Relaxed surfaces of Ca2Ni3O8 (C2/m)

Miller indices refer to the conventional cell with roughly a = 10.9 Å, b = 5.8 Å, c = 4.9 Å, beta = 109.5°. A slab's termination, or an adsorbate's site, needn't be the most stable one. Unless it was free, the lattice is the bulk crystal's, which may come from another functional.

A (310) slab with H added as an adsorbate (6 Ca, 1 H, 9 Ni and 24 O atoms, net moment 5 μB), relaxed in r2SCAN+U with the first 12 atoms held:
40
Lattice="4.8753 0 0 -1.8004 10.0125 0 0 0 23.73" pbc="T T F"
O 4.623 0.717 6.842
O 3.242 6.071 6.814
O -0.689 7.046 6.86
Ni -1.33 8.918 7.012
O 2.128 1.669 7.232
Ca 3.091 3.56 7.341
Ni 3.063 0.204 7.746
O 1.947 8.5 7.922
O 0.184 3.264 8.163
Ca 1.223 6.499 8.24
Ni 0.659 1.425 8.334
O -0.355 9.731 8.511
O 2.184 4.655 9.019
O 4.064 0.86 9.312
Ni 0.655 3.898 9.823
O -0.334 5.943 9.812
O 1.314 1.991 9.937
Ca 3.133 8.813 10.141
O 3.909 3.567 10.641
Ni 3.03 5.181 10.594
O 2.109 6.841 10.62
Ca 3.168 1.567 11.292
O 1.402 4.606 11.401
Ni 0.532 6.354 11.488
O -0.126 8.105 11.633
O 3.873 5.561 12.156
O 2.237 9.424 12.164
O 1.627 0.92 12.9
Ca 3.041 7.316 13.095
Ni 0.696 9.037 13.099
O 0.978 6.575 13.265
O 4.236 2.071 13.406
Ca 0.254 4.154 13.379
Ni 0.06 0.41 13.669
O -0.783 8.853 14.328
Ni 2.659 1.646 14.387
O 1.576 9.861 14.564
O 2.089 3.478 14.739
O 3.07 4.375 14.789
H -0.34 9.032 15.165

A (310) slab with H added as an adsorbate (6 Ca, 1 H, 9 Ni and 24 O atoms, net moment 5 μB), relaxed in r2SCAN+U with the first 12 atoms held:
40
Lattice="4.8753 0 0 -1.8004 10.0125 0 0 0 23.73" pbc="T T F"
O 4.623 0.717 6.842
O 3.242 6.071 6.814
O -0.689 7.046 6.86
Ni -1.33 8.918 7.012
O 2.128 1.669 7.232
Ca 3.091 3.56 7.341
Ni 3.063 0.204 7.746
O 1.947 8.5 7.922
O 0.184 3.264 8.163
Ca 1.223 6.499 8.24
Ni 0.659 1.425 8.334
O -0.355 9.731 8.511
O 2.183 4.586 9.046
O 4.065 0.844 9.295
O -0.263 5.579 9.683
Ni 0.657 3.871 9.814
O 1.337 2.174 9.919
Ca 3.082 8.857 10.106
O 2.181 6.783 10.535
Ni 3.074 5.082 10.585
O 3.987 3.472 10.752
Ca 3.074 1.449 11.18
O 1.468 4.569 11.412
Ni 0.583 6.321 11.364
O -0.148 8.077 11.567
O -0.924 5.574 12.129
O 2.092 9.325 12.123
O 1.591 0.629 12.819
Ca 3.041 7.335 12.981
Ca 0.031 3.822 13.075
Ni 0.556 8.965 13.146
O 4.095 1.863 13.309
Ni -0.037 0.213 13.637
O 0.93 7.166 13.711
Ni 2.537 1.484 14.339
O -0.895 8.819 14.28
O 2.789 4.261 14.413
O 1.866 3.304 14.503
O 1.484 9.742 14.561
H 0.806 7.256 14.664

A (310) slab with H added as an adsorbate (6 Ca, 1 H, 9 Ni and 24 O atoms, net moment 3 μB), relaxed in r2SCAN+U with the first 12 atoms held:
40
Lattice="4.8753 0 0 -1.8004 10.0125 0 0 0 23.73" pbc="T T F"
O 4.623 0.717 6.842
O 3.242 6.071 6.814
O -0.689 7.046 6.86
Ni -1.33 8.918 7.012
O 2.128 1.669 7.232
Ca 3.091 3.56 7.341
Ni 3.063 0.204 7.746
O 1.947 8.5 7.922
O 0.184 3.264 8.163
Ca 1.223 6.499 8.24
Ni 0.659 1.425 8.334
O -0.355 9.731 8.511
O 2.197 4.607 9.032
O 4.068 0.831 9.304
Ni 0.674 3.872 9.808
O -0.214 5.645 9.779
O 1.351 2.177 9.9
Ca 3.09 8.822 10.084
Ni 3.079 5.07 10.592
O 2.174 6.758 10.599
O 3.995 3.47 10.692
Ca 3.109 1.502 11.2
O 1.471 4.519 11.403
Ni 0.586 6.267 11.46
O -0.105 8.002 11.522
O -0.945 5.488 12.137
O 2.222 9.334 12.119
O 1.598 0.802 12.842
Ca 3.064 7.252 13.007
Ni 0.685 8.924 13.038
O 0.986 6.582 13.212
Ca 0.213 3.974 13.287
O 4.201 1.944 13.367
Ni 0.039 0.294 13.626
Ni 2.624 1.517 14.331
O -0.793 8.748 14.285
O 1.554 9.738 14.516
O 2.047 3.354 14.669
O 3.022 4.26 14.692
H -0.327 8.923 15.11

A (310) slab (6 Ca, 9 Ni and 24 O atoms, net moment 4 μB), relaxed in r2SCAN+U with the first 12 atoms held:
39
Lattice="4.8753 0 0 -1.8004 10.0125 0 0 0 23.73" pbc="T T F"
O 4.623 0.717 6.842
O 3.242 6.071 6.814
O -0.689 7.046 6.86
Ni -1.33 8.918 7.012
O 2.128 1.669 7.232
Ca 3.091 3.56 7.341
Ni 3.063 0.204 7.746
O 1.947 8.5 7.922
O 0.184 3.264 8.163
Ca 1.223 6.499 8.24
Ni 0.659 1.425 8.334
O -0.355 9.731 8.511
O 2.191 4.586 9.053
O 4.067 0.842 9.281
Ni 0.664 3.867 9.828
O -0.221 5.626 9.795
O 1.338 2.172 9.919
Ca 3.054 8.805 10.049
Ni 3.063 5.069 10.612
O 2.145 6.745 10.551
O 3.992 3.463 10.751
Ca 3.114 1.433 11.184
O 1.458 4.547 11.435
Ni 0.557 6.304 11.438
O -0.188 8.002 11.441
O 2.139 9.269 12.008
O -0.945 5.516 12.155
O 1.675 0.539 12.771
Ni 0.615 8.831 12.991
Ca 3.054 7.263 13.065
Ca 0.056 3.781 13.167
O 0.909 6.908 13.156
O 4.167 1.776 13.302
Ni 0.051 0.098 13.548
O -0.77 8.736 14.206
Ni 2.633 1.272 14.331
O 2.732 4.08 14.369
O 1.598 9.513 14.426
O 1.884 3.064 14.522

A (310) slab with CO added as an adsorbate (1 C, 12 Ca, 18 Ni and 49 O atoms, net moment 6 μB), relaxed in r2SCAN+U with the first 24 atoms held:
80
Lattice="9.7505 0 0 -1.8004 10.0125 0 0 0 23.73" pbc="T T F"
O 4.625 0.716 6.8
O 9.504 0.715 6.802
O 3.238 6.071 6.773
O 8.113 6.07 6.777
O -0.689 7.042 6.826
O 4.186 7.043 6.828
Ni -1.327 8.916 6.973
Ni 3.545 8.917 6.971
O 2.133 1.671 7.196
O 7.008 1.666 7.188
Ca 3.099 3.56 7.293
Ca 7.968 3.558 7.297
Ni 3.065 0.203 7.706
Ni 7.943 0.202 7.705
O 1.946 8.498 7.88
O 6.825 8.498 7.885
O 0.185 3.26 8.126
O 5.067 3.263 8.122
Ca 1.227 6.496 8.198
Ca 6.105 6.496 8.2
Ni 0.663 1.423 8.295
Ni 5.538 1.423 8.291
O -0.352 9.729 8.471
O 4.524 9.729 8.467
O 2.21 4.556 9.024
O 7.09 4.56 9.03
O 4.078 0.834 9.232
O 8.949 0.836 9.236
Ni 0.672 3.865 9.795
Ni 5.551 3.867 9.792
O -0.211 5.63 9.767
O 4.665 5.631 9.762
O 1.326 2.171 9.89
O 6.205 2.172 9.884
Ca 3.06 8.765 10.053
Ca 7.935 8.768 10.059
O 2.141 6.71 10.402
O 7.015 6.716 10.408
Ni 3.073 5.092 10.576
Ni 7.95 5.097 10.586
O 4.007 3.474 10.751
O 8.883 3.479 10.764
Ca 3.093 1.418 11.099
Ca 7.961 1.426 11.105
O -0.056 8.017 11.264
O 4.804 8.018 11.287
O 1.485 4.555 11.396
O 6.357 4.561 11.399
Ni 0.597 6.323 11.366
Ni 5.471 6.326 11.368
O 2.078 9.36 11.909
O 6.939 9.366 11.912
O -0.94 5.634 12.143
O 3.936 5.624 12.131
O 1.628 0.472 12.682
O 6.5 0.478 12.701
Ni 0.616 8.771 12.852
Ni 5.486 8.777 12.869
Ca 0.057 3.704 12.963
Ca 4.914 3.697 12.951
O 1.087 6.94 13.027
O 5.951 6.936 13.036
O 4.177 1.711 13.287
O 9.078 1.706 13.284
Ni -1.787 9.997 13.448
Ni 3.083 10.005 13.465
Ca 3.064 6.674 13.828
Ca 7.912 6.645 13.89
O -0.857 8.528 13.951
O 4.029 8.548 13.997
Ni 2.586 1.249 14.187
Ni 7.483 1.275 14.197
O 6.836 3.148 14.342
O 2.829 4.128 14.331
O 1.942 3.122 14.446
O 7.773 4.118 14.385
O 1.52 9.474 14.354
O 6.41 9.48 14.359
C 7.047 7.721 16.311
O 6.814 8.362 17.207

A (310) slab with CO added as an adsorbate (1 C, 12 Ca, 18 Ni and 49 O atoms, net moment 6 μB), relaxed in r2SCAN+U with the first 24 atoms held:
80
Lattice="9.7505 0 0 -1.8004 10.0125 0 0 0 23.73" pbc="T T F"
O 4.625 0.716 6.8
O 9.504 0.715 6.802
O 3.238 6.071 6.773
O 8.113 6.07 6.777
O -0.689 7.042 6.826
O 4.186 7.043 6.828
Ni -1.327 8.916 6.973
Ni 3.545 8.917 6.971
O 2.133 1.671 7.196
O 7.008 1.666 7.188
Ca 3.099 3.56 7.293
Ca 7.968 3.558 7.297
Ni 3.065 0.203 7.706
Ni 7.943 0.202 7.705
O 1.946 8.498 7.88
O 6.825 8.498 7.885
O 0.185 3.26 8.126
O 5.067 3.263 8.122
Ca 1.227 6.496 8.198
Ca 6.105 6.496 8.2
Ni 0.663 1.423 8.295
Ni 5.538 1.423 8.291
O -0.352 9.729 8.471
O 4.524 9.729 8.467
O 2.213 4.556 9.025
O 7.084 4.561 9.025
O 4.075 0.836 9.238
O 8.95 0.835 9.235
Ni 0.673 3.867 9.792
Ni 5.549 3.866 9.794
O -0.212 5.632 9.756
O 4.666 5.631 9.767
O 1.326 2.17 9.892
O 6.207 2.173 9.884
Ca 3.062 8.768 10.053
Ca 7.941 8.766 10.052
O 2.146 6.711 10.404
O 7.012 6.719 10.404
Ni 3.076 5.09 10.58
Ni 7.946 5.1 10.576
O 4.007 3.467 10.756
O 8.879 3.483 10.755
Ca 3.083 1.411 11.121
Ca 7.969 1.43 11.101
O -0.056 8.022 11.274
O 4.804 8.023 11.296
O 1.482 4.558 11.393
O 6.357 4.562 11.398
Ni 0.597 6.325 11.359
Ni 5.473 6.328 11.372
O 2.092 9.35 11.919
O 6.959 9.373 11.909
O -0.944 5.639 12.125
O 3.941 5.619 12.136
O 1.662 0.466 12.726
O 6.505 0.503 12.699
Ni 0.634 8.76 12.869
Ni 5.503 8.796 12.869
Ca 0.041 3.72 12.953
Ca 4.918 3.671 12.955
O 1.081 6.917 13.026
O 5.959 6.949 13.038
O 4.123 1.694 13.348
O 9.103 1.712 13.279
Ni -1.769 9.998 13.443
Ni 3.094 10 13.476
Ca 3.078 6.723 13.815
Ca 7.933 6.652 13.851
O -0.835 8.531 13.989
O 4.074 8.576 14.015
Ni 7.5 1.296 14.186
Ni 2.583 1.227 14.321
O 6.851 3.166 14.34
O 2.013 3.358 14.343
O 6.43 9.5 14.349
O 7.792 4.144 14.395
O 2.99 4.256 14.424
O 1.58 9.391 14.362
C 1.383 0.815 15.788
O 0.851 0.494 16.732

A (310) slab (12 Ca, 18 Ni and 48 O atoms, net moment 6 μB), relaxed in r2SCAN+U with the first 24 atoms held:
78
Lattice="9.7505 0 0 -1.8004 10.0125 0 0 0 23.73" pbc="T T F"
O 4.625 0.716 6.8
O 9.504 0.715 6.802
O 3.238 6.071 6.773
O 8.113 6.07 6.777
O -0.689 7.042 6.826
O 4.186 7.043 6.828
Ni -1.327 8.916 6.973
Ni 3.545 8.917 6.971
O 2.133 1.671 7.196
O 7.008 1.666 7.188
Ca 3.099 3.56 7.293
Ca 7.968 3.558 7.297
Ni 3.065 0.203 7.706
Ni 7.943 0.202 7.705
O 1.946 8.498 7.88
O 6.825 8.498 7.885
O 0.185 3.26 8.126
O 5.067 3.263 8.122
Ca 1.227 6.496 8.198
Ca 6.105 6.496 8.2
Ni 0.663 1.423 8.295
Ni 5.538 1.423 8.291
O -0.352 9.729 8.471
O 4.524 9.729 8.467
O 2.211 4.557 9.024
O 7.088 4.561 9.028
O 4.078 0.835 9.234
O 8.949 0.836 9.236
Ni 0.673 3.866 9.794
Ni 5.55 3.867 9.792
O -0.21 5.63 9.764
O 4.666 5.632 9.764
O 1.327 2.171 9.889
O 6.205 2.173 9.884
Ca 3.06 8.766 10.055
Ca 7.934 8.769 10.058
O 2.141 6.711 10.405
O 7.015 6.716 10.409
Ni 3.074 5.092 10.578
Ni 7.949 5.096 10.582
O 4.007 3.474 10.752
O 8.883 3.479 10.76
Ca 3.09 1.419 11.101
Ca 7.963 1.427 11.104
O -0.065 8.013 11.273
O 4.805 8.018 11.285
O 1.484 4.555 11.396
O 6.358 4.559 11.398
Ni 0.596 6.322 11.366
Ni 5.471 6.325 11.37
O 2.072 9.357 11.91
O 6.943 9.364 11.917
O -0.94 5.629 12.137
O 3.936 5.623 12.134
O 1.626 0.47 12.689
O 6.499 0.481 12.695
Ni 0.612 8.77 12.859
Ni 5.484 8.782 12.87
Ca 0.056 3.704 12.968
Ca 4.92 3.695 12.954
O 1.078 6.934 13.034
O 5.948 6.937 13.042
O 4.173 1.712 13.286
O 9.077 1.707 13.281
Ni -1.791 9.998 13.455
Ni 3.081 10.007 13.461
Ca 3.062 6.678 13.828
Ca 7.925 6.653 13.852
O -0.856 8.533 13.971
O 4.026 8.552 13.991
Ni 2.586 1.246 14.193
Ni 7.48 1.282 14.192
O 6.84 3.159 14.345
O 2.827 4.125 14.332
O 7.783 4.131 14.396
O 1.523 9.473 14.356
O 6.403 9.485 14.357
O 1.942 3.119 14.451

A (310) slab with H2O added as an adsorbate (12 Ca, 2 H, 18 Ni and 49 O atoms, net moment 6 μB), relaxed in r2SCAN+U with the first 24 atoms held:
81
Lattice="9.7505 0 0 -1.8004 10.0125 0 0 0 23.73" pbc="T T F"
O 4.625 0.716 6.8
O 9.504 0.715 6.802
O 3.238 6.071 6.773
O 8.113 6.07 6.777
O -0.689 7.042 6.826
O 4.186 7.043 6.828
Ni -1.327 8.916 6.973
Ni 3.545 8.917 6.971
O 2.133 1.671 7.196
O 7.008 1.666 7.188
Ca 3.099 3.56 7.293
Ca 7.968 3.558 7.297
Ni 3.065 0.203 7.706
Ni 7.943 0.202 7.705
O 1.946 8.498 7.88
O 6.825 8.498 7.885
O 0.185 3.26 8.126
O 5.067 3.263 8.122
Ca 1.227 6.496 8.198
Ca 6.105 6.496 8.2
Ni 0.663 1.423 8.295
Ni 5.538 1.423 8.291
O -0.352 9.729 8.471
O 4.524 9.729 8.467
O 2.22 4.565 9.018
O 7.077 4.566 9.037
O 4.07 0.844 9.231
O 8.947 0.84 9.241
Ni 0.68 3.858 9.786
Ni 5.542 3.864 9.807
O -0.214 5.606 9.763
O 4.676 5.643 9.778
O 1.347 2.167 9.877
O 6.197 2.165 9.891
Ca 7.917 8.8 9.985
Ca 3.068 8.776 10.059
O 2.123 6.734 10.381
O 7.057 6.704 10.526
Ni 7.962 5.038 10.598
Ni 3.065 5.113 10.578
O 8.897 3.435 10.721
O 3.997 3.503 10.779
Ca 7.981 1.42 11.125
Ca 3.101 1.455 11.131
O 4.844 8.017 11.247
O -0.158 7.998 11.345
O 6.334 4.524 11.421
O 1.479 4.566 11.377
Ni 0.611 6.303 11.361
Ni 5.438 6.302 11.388
O 2.045 9.395 11.874
O 7.037 9.268 11.969
O -0.868 5.477 12.138
O 3.874 5.675 12.143
O 6.516 0.451 12.645
O 1.652 0.533 12.778
Ca 8.003 7.275 12.892
Ni 0.64 8.815 12.901
Ni 5.474 8.768 12.861
O 1.076 6.964 13.02
Ca 0.121 3.699 13.115
Ca 4.841 3.762 13.088
O 5.892 6.917 13.077
O 4.185 1.714 13.345
O 9.021 1.718 13.255
Ni 3.101 10.002 13.426
Ni 0.027 0.051 13.538
O 3.991 8.505 13.896
Ca 2.987 6.614 13.993
O 2.426 3.999 14.071
Ni 7.443 1.24 14.199
H 5.454 6.162 14.162
O -0.759 8.675 14.16
Ni 2.629 1.189 14.302
O 6.769 3.06 14.393
O 7.69 4.022 14.438
O 1.606 9.452 14.36
O 6.382 9.469 14.364
O 1.845 2.909 14.637
O 4.955 5.5 14.826
H 5.544 5.326 15.563

A (310) slab with H2O added as an adsorbate (12 Ca, 2 H, 18 Ni and 49 O atoms, net moment 4 μB), relaxed in r2SCAN+U with the first 24 atoms held:
81
Lattice="9.7505 0 0 -1.8004 10.0125 0 0 0 23.73" pbc="T T F"
O 4.625 0.716 6.8
O 9.504 0.715 6.802
O 3.238 6.071 6.773
O 8.113 6.07 6.777
O -0.689 7.042 6.826
O 4.186 7.043 6.828
Ni -1.327 8.916 6.973
Ni 3.545 8.917 6.971
O 2.133 1.671 7.196
O 7.008 1.666 7.188
Ca 3.099 3.56 7.293
Ca 7.968 3.558 7.297
Ni 3.065 0.203 7.706
Ni 7.943 0.202 7.705
O 1.946 8.498 7.88
O 6.825 8.498 7.885
O 0.185 3.26 8.126
O 5.067 3.263 8.122
Ca 1.227 6.496 8.198
Ca 6.105 6.496 8.2
Ni 0.663 1.423 8.295
Ni 5.538 1.423 8.291
O -0.352 9.729 8.471
O 4.524 9.729 8.467
O 2.219 4.579 9.043
O 7.088 4.571 9.002
O 4.078 0.832 9.244
O 8.942 0.846 9.238
Ni 0.678 3.866 9.799
Ni 5.554 3.869 9.781
O -0.192 5.631 9.753
O 4.667 5.625 9.787
O 1.335 2.168 9.888
O 6.213 2.175 9.87
Ca 3.05 8.79 10
Ca 7.938 8.786 10.061
O 7.006 6.737 10.377
Ni 3.102 5.043 10.619
Ni 7.945 5.105 10.552
O 2.195 6.711 10.564
O 4.032 3.442 10.715
O 8.876 3.486 10.75
Ca 3.119 1.438 11.123
Ca 7.928 1.45 11.121
O -0.065 8.01 11.267
O 1.466 4.523 11.415
O 6.365 4.568 11.361
Ni 0.558 6.305 11.391
Ni 5.5 6.306 11.385
O 4.689 7.982 11.412
O 6.884 9.396 11.876
O 2.138 9.235 11.977
O -0.989 5.645 12.102
O 4.044 5.463 12.175
O 1.617 0.478 12.624
O 6.51 0.532 12.795
Ni 0.566 8.765 12.867
Ni 5.505 8.821 12.922
Ca -0.041 3.743 13.008
O 6.016 6.981 13.038
Ca 3.046 7.213 12.952
O 0.902 6.893 13.114
Ca 5.17 3.695 13.176
O 8.963 1.721 13.335
O 4.15 1.751 13.271
Ni 0.005 0.019 13.41
Ni 4.867 0.063 13.51
Ca 7.967 6.585 13.911
O -0.917 8.554 13.918
O 7.494 4.099 14.014
Ni 2.532 1.274 14.168
O 4.083 8.644 14.196
O 2.75 4.069 14.269
Ni 7.533 1.262 14.401
O 1.848 3.096 14.39
O 1.484 9.511 14.358
O 6.465 9.521 14.353
O 6.923 3.007 14.735
H 4.367 9.591 15.29
O 6.375 0.495 15.785
H 5.547 0.939 16.001
